Relaxed structures from a DFT study of N on O's site in a stack of amorphous SiO2 between Ru(0001) electrodes with 1.1 more O per nm²

They can include metastable forms and reference structures, such as a clean host or a free molecule. Learned potentials proposed many of the starting structures, and made any amorphous part.

A periodic cell (NO73Ru75Si36), relaxed in r2SCAN:
185
Lattice="9.7515 0 0 0.3751 9.7442 0 0.5397 -0.2174 29.5115" pbc="T T T"
Ru 2.282 1.079 0.02
Ru 4.933 1.743 0
Ru 0.413 3.05 0.015
Ru 3.091 3.682 0.041
Ru 8.335 4.933 0.011
Ru 3.791 6.212 0.022
Ru 4.595 8.799 0.048
Ru 9.456 0.366 0.065
Ru 7.561 2.381 0.052
Ru 5.711 4.316 0.052
Ru 1.255 5.628 0.05
Ru 6.465 6.874 0.063
Ru 9.093 7.568 0.075
Ru 1.953 8.251 0.087
Ru 7.219 9.481 0.065
Ru 1.198 -0.014 2.111
Ru 3.823 0.625 2.074
Ru 6.448 1.279 2.065
Ru 9.085 1.922 2.105
Ru 1.945 2.583 2.062
Ru 4.569 3.214 2.075
Ru 7.203 3.873 2.09
Ru 9.826 4.512 2.098
Ru 2.709 5.164 2.112
Ru 5.334 5.826 2.089
Ru 7.946 6.474 2.096
Ru 0.797 7.103 2.142
Ru 3.471 7.758 2.12
Ru 6.087 8.415 2.109
Ru 8.717 9.065 2.111
Ru 2.343 1.064 4.239
Ru 4.971 1.691 4.234
Ru 7.586 2.35 4.246
Ru 3.082 3.643 4.241
Ru 5.704 4.291 4.218
Ru 8.337 4.956 4.236
Ru 1.219 5.59 4.23
Ru 6.462 6.894 4.248
Ru 1.961 8.198 4.249
Ru 4.593 8.845 4.249
Ru 7.209 9.504 4.239
Ru 9.458 0.408 4.255
Ru 0.459 2.999 4.26
Ru 3.843 6.249 4.251
Ru 9.088 7.556 4.264
Ru 7.966 6.449 6.335
Ru 1.213 -0.039 6.395
Ru 3.833 0.618 6.386
Ru 6.449 1.253 6.396
Ru 9.088 1.911 6.399
Ru 1.967 2.554 6.386
Ru 4.584 3.194 6.389
Ru 7.221 3.864 6.411
Ru 9.82 4.51 6.402
Ru 2.71 5.15 6.388
Ru 5.341 5.799 6.389
Ru 0.835 7.101 6.404
Ru 3.467 7.76 6.387
Ru 6.093 8.404 6.427
Ru 8.706 9.061 6.398
Ru 9.499 0.393 8.445
Ru 2.337 1.046 8.45
Ru 4.965 1.683 8.447
Ru 7.581 2.382 8.444
Ru 3.087 3.633 8.442
Ru 5.66 4.234 8.433
Ru 1.256 5.568 8.434
Ru 3.855 6.237 8.448
Ru 1.983 8.187 8.438
Ru 0.475 3.027 8.451
Ru 8.37 4.806 8.519
Ru 6.349 6.883 8.485
Ru 9.168 7.631 8.494
Ru 4.602 8.82 8.453
Ru 7.219 9.48 8.518
N 7.951 6.376 9.623
O 8.268 8.834 10.298
Si 8.158 7.379 11.033
O 9.575 7.029 11.77
O 6.907 7.139 12.032
O 5.426 9.201 12.529
O 2.599 0.786 12.87
O 4.376 6.722 12.934
O 1.888 5.834 13.027
Si 5.711 7.65 12.984
Si 0.727 6.987 13.106
Si 4.131 0.454 13.406
O 1.482 8.39 13.381
O 4.902 1.805 13.849
Si 3.34 5.798 13.789
O 4.068 4.355 13.986
Si 2.347 9.542 14.058
O 9.421 6.84 14.32
O 6.247 7.608 14.5
O 3.88 9.217 14.602
O 10.108 2.857 14.722
O 7.918 4.571 14.733
Si 4.348 2.995 14.829
O 1.185 0.521 15.269
O 2.946 6.365 15.266
O 2.936 2.495 15.399
Si 8.676 5.927 15.391
Si 8.984 3.645 15.562
Si 1.43 2.075 15.675
O 5.362 3.151 16.085
Si 6.289 7.442 16.096
O 9.725 4.988 16.211
O 7.723 6.749 16.378
O 5.095 6.519 16.697
Si 3.469 6.696 16.748
O 8.463 2.653 16.755
O 6.272 8.891 16.782
O 1.168 2.474 17.233
O 3.142 8.23 17.159
Si 5.599 2.848 17.669
O 2.741 5.803 17.906
O 6.297 1.411 17.968
Si 9.515 2.717 18.036
Si 5.821 -0.104 18.206
O 6.539 3.958 18.342
O 4.157 2.905 18.403
O 4.304 -0.01 18.74
O 9.161 4.145 18.733
Si 3.396 8.783 18.662
O 1.752 -0.084 19.055
O 9.566 1.636 19.243
Si 7.681 4.562 19.29
O 7.359 6.141 19.286
O 7.03 8.81 19.303
Si 2.816 6.093 19.527
O 3.675 7.483 19.621
Si 3.621 3.168 19.9
Si 1.182 1.109 19.973
O 2.231 2.351 20.116
Si 7.522 7.515 20.115
O 3.436 4.755 20.16
O 1.506 6.409 20.407
O 9.091 7.717 20.356
O 7.662 3.948 20.792
O 4.764 2.754 20.983
O 0.854 0.431 21.384
Si 10.05 6.892 21.355
O 6.776 7.303 21.544
O 9.378 5.56 21.991
Si 8.479 4.223 22.156
O 3.607 1.053 22.462
Si 4.652 2.288 22.518
O 9.392 2.963 22.644
O 10.293 7.928 22.576
Si 1.288 9.359 22.771
Si 6.698 7.914 23.038
O 7.757 9.171 23.094
O 5.993 1.662 23.161
O 5.221 8.524 23.248
O 7.36 4.412 23.297
O 2.694 8.775 23.297
Si 3.673 -0.171 23.518
O 4.128 3.498 23.462
O 0.526 0.754 23.873
Si 6.945 0.685 24.032
Si 9.504 2.168 24.07
O 6.945 6.797 24.19
O 8.06 1.68 24.607
Si 7.062 5.237 24.644
O 3.79 0.56 24.958
Si 4.198 4.126 24.954
O 3.235 5.397 25.113
O 10.107 3.174 25.194
O 6.289 -0.113 25.267
O 5.701 4.626 25.28
O 8.226 5.003 25.731
O 3.664 2.989 26.019
Si 9.624 4.349 26.248
O 0.92 5.594 26.241
Si 3.824 1.423 26.312
O 2.709 7.666 26.329
Si 2.467 6.042 26.393
Si 6.348 9.526 26.836
O 5.268 1.271 27.121
O 2.736 0.58 27.219
O 5.064 8.526 27.212
Si 3.36 8.635 27.489
O 7.694 9.176 27.58
O 9.479 3.707 27.734
O 3.045 5.442 27.799

A periodic cell (NO73Ru75Si36), relaxed in r2SCAN:
185
Lattice="9.7515 0 0 0.3751 9.7442 0 0.5397 -0.2174 29.5115" pbc="T T T"
Ru 2.428 1.201 0.017
Ru 7.72 2.525 0.034
Ru 0.557 3.175 0.013
Ru 3.241 3.827 0.03
Ru 5.861 4.462 0.05
Ru 8.481 5.074 0.013
Ru 3.931 6.347 0.019
Ru 7.355 9.625 0.046
Ru 9.602 0.508 0.063
Ru 1.397 5.761 0.057
Ru 6.617 7.018 0.06
Ru 9.237 7.702 0.068
Ru 2.096 8.373 0.114
Ru 4.73 8.935 0.055
Ru 2.103 2.725 2.05
Ru 1.348 0.136 2.119
Ru 3.976 0.771 2.067
Ru 6.601 1.424 2.054
Ru 9.233 2.063 2.095
Ru 4.727 3.36 2.067
Ru 7.353 4.021 2.09
Ru 0.224 4.656 2.095
Ru 2.864 5.31 2.117
Ru 5.486 5.967 2.083
Ru 8.094 6.617 2.1
Ru 0.942 7.243 2.142
Ru 3.625 7.9 2.126
Ru 6.244 8.558 2.102
Ru 8.865 9.213 2.102
Ru 9.617 0.565 4.243
Ru 2.51 1.221 4.234
Ru 5.128 1.855 4.229
Ru 7.742 2.494 4.238
Ru 0.627 3.147 4.236
Ru 3.251 3.795 4.24
Ru 1.375 5.747 4.232
Ru 4.007 6.402 4.247
Ru 2.123 8.347 4.243
Ru 4.748 9.006 4.234
Ru 7.371 9.657 4.244
Ru 5.865 4.454 4.254
Ru 8.502 5.101 4.251
Ru 6.615 7.046 4.268
Ru 9.252 7.709 4.253
Ru 10.036 4.659 6.346
Ru 1.387 0.122 6.371
Ru 4.008 0.771 6.401
Ru 6.62 1.418 6.406
Ru 9.257 2.079 6.387
Ru 2.129 2.718 6.39
Ru 4.752 3.362 6.394
Ru 7.379 4.008 6.388
Ru 2.884 5.318 6.396
Ru 5.499 5.954 6.415
Ru 8.142 6.616 6.365
Ru 1.008 7.261 6.385
Ru 3.64 7.918 6.394
Ru 6.245 8.585 6.369
Ru 8.884 9.218 6.389
Ru 9.661 0.598 8.422
Ru 2.514 1.203 8.446
Ru 5.127 1.867 8.447
Ru 7.761 2.444 8.438
Ru 0.637 3.184 8.433
Ru 3.239 3.803 8.442
Ru 1.411 5.758 8.437
Ru 3.95 6.407 8.448
Ru 2.144 8.353 8.435
Ru 4.737 9.008 8.44
Ru 5.96 4.489 8.537
Ru 8.503 5.051 8.455
Ru 6.648 7.013 8.488
Ru 9.267 7.76 8.451
Ru 7.418 9.658 8.468
N 7.239 5.526 9.903
O 7.932 8.07 10.119
Si 7.802 6.71 11.043
O 9.266 6.505 11.762
O 6.655 6.83 12.167
O 5.182 8.95 12.518
O 2.363 0.57 12.772
O 4.117 6.481 12.974
Si 5.447 7.413 13.037
O 1.637 5.587 13.094
Si 10.208 6.718 13.065
O 1.189 8.169 13.185
Si 3.872 0.217 13.368
O 4.664 1.551 13.845
Si 3.093 5.564 13.844
Si 2.049 9.31 13.914
O 3.8 4.109 14.032
O 9.197 6.71 14.332
O 3.556 8.966 14.517
O 5.957 7.438 14.557
O 9.931 2.702 14.706
O 7.733 4.408 14.728
Si 4.131 2.741 14.843
O 0.882 0.304 15.121
O 2.741 6.168 15.313
O 2.742 2.178 15.416
Si 8.471 5.77 15.394
Si 1.206 1.821 15.622
Si 8.811 3.49 15.552
O 5.178 2.944 16.071
Si 6.076 7.276 16.142
O 9.541 4.838 16.199
O 7.511 6.574 16.39
O 8.28 2.496 16.742
O 4.891 6.359 16.77
Si 3.266 6.55 16.78
O 6.09 8.739 16.805
O 0.963 2.194 17.192
O 2.967 8.099 17.168
Si 5.456 2.715 17.666
O 2.524 5.681 17.946
O 6.148 1.277 17.986
Si 9.342 2.522 18.019
Si 6.038 9.508 18.218
O 6.406 3.828 18.342
O 4.014 2.813 18.393
O 4.143 -0.123 18.743
O 9.029 3.966 18.708
Si 3.25 8.647 18.67
O 1.974 9.495 19.104
O 9.411 1.476 19.257
Si 7.569 4.427 19.283
O 7.293 6.017 19.289
O 6.878 8.676 19.308
Si 2.672 5.98 19.555
O 3.578 7.343 19.608
Si 3.479 3.053 19.893
Si 1.043 0.98 19.981
O 2.098 2.218 20.087
Si 7.412 7.397 20.12
O 3.264 4.631 20.184
O 8.97 7.658 20.39
O 1.396 6.362 20.451
O 7.575 3.852 20.805
O 4.652 2.66 20.954
O 0.734 0.358 21.42
Si 9.94 6.846 21.39
O 6.663 7.19 21.548
O 9.271 5.507 22.006
Si 8.405 4.15 22.159
O 3.509 1.031 22.5
Si 4.586 2.24 22.505
O 9.353 2.912 22.638
O 10.21 7.866 22.619
Si 1.211 9.297 22.808
Si 6.62 7.851 23.024
O 7.687 9.105 23.04
O 5.934 1.592 23.11
O 5.153 8.485 23.236
O 7.313 4.338 23.324
O 2.63 8.723 23.314
O 4.137 3.489 23.441
Si 3.981 9.531 23.53
O 0.481 0.708 23.907
Si 6.898 0.628 23.981
Si 9.457 2.127 24.072
O 6.886 6.748 24.185
O 7.999 1.635 24.564
Si 7.046 5.198 24.656
Si 4.198 4.114 24.936
O 3.766 0.513 24.968
O 3.266 5.409 25.09
O 6.279 -0.176 25.233
O 10.053 3.14 25.197
O 5.702 4.574 25.316
O 8.239 5.016 25.726
O 3.621 2.98 25.978
Si 9.635 4.35 26.241
O 0.963 5.571 26.224
Si 3.84 1.426 26.288
O 2.758 7.674 26.329
Si 2.508 6.047 26.383
Si 6.015 -0.178 26.814
O 5.311 1.317 27.045
O 2.784 0.6 27.242
O 5.121 8.565 27.24
Si 3.413 8.649 27.487
O 7.747 9.267 27.563
O 9.509 3.741 27.747
O 3.115 5.466 27.786
Ru 5.612 1.665 29.505
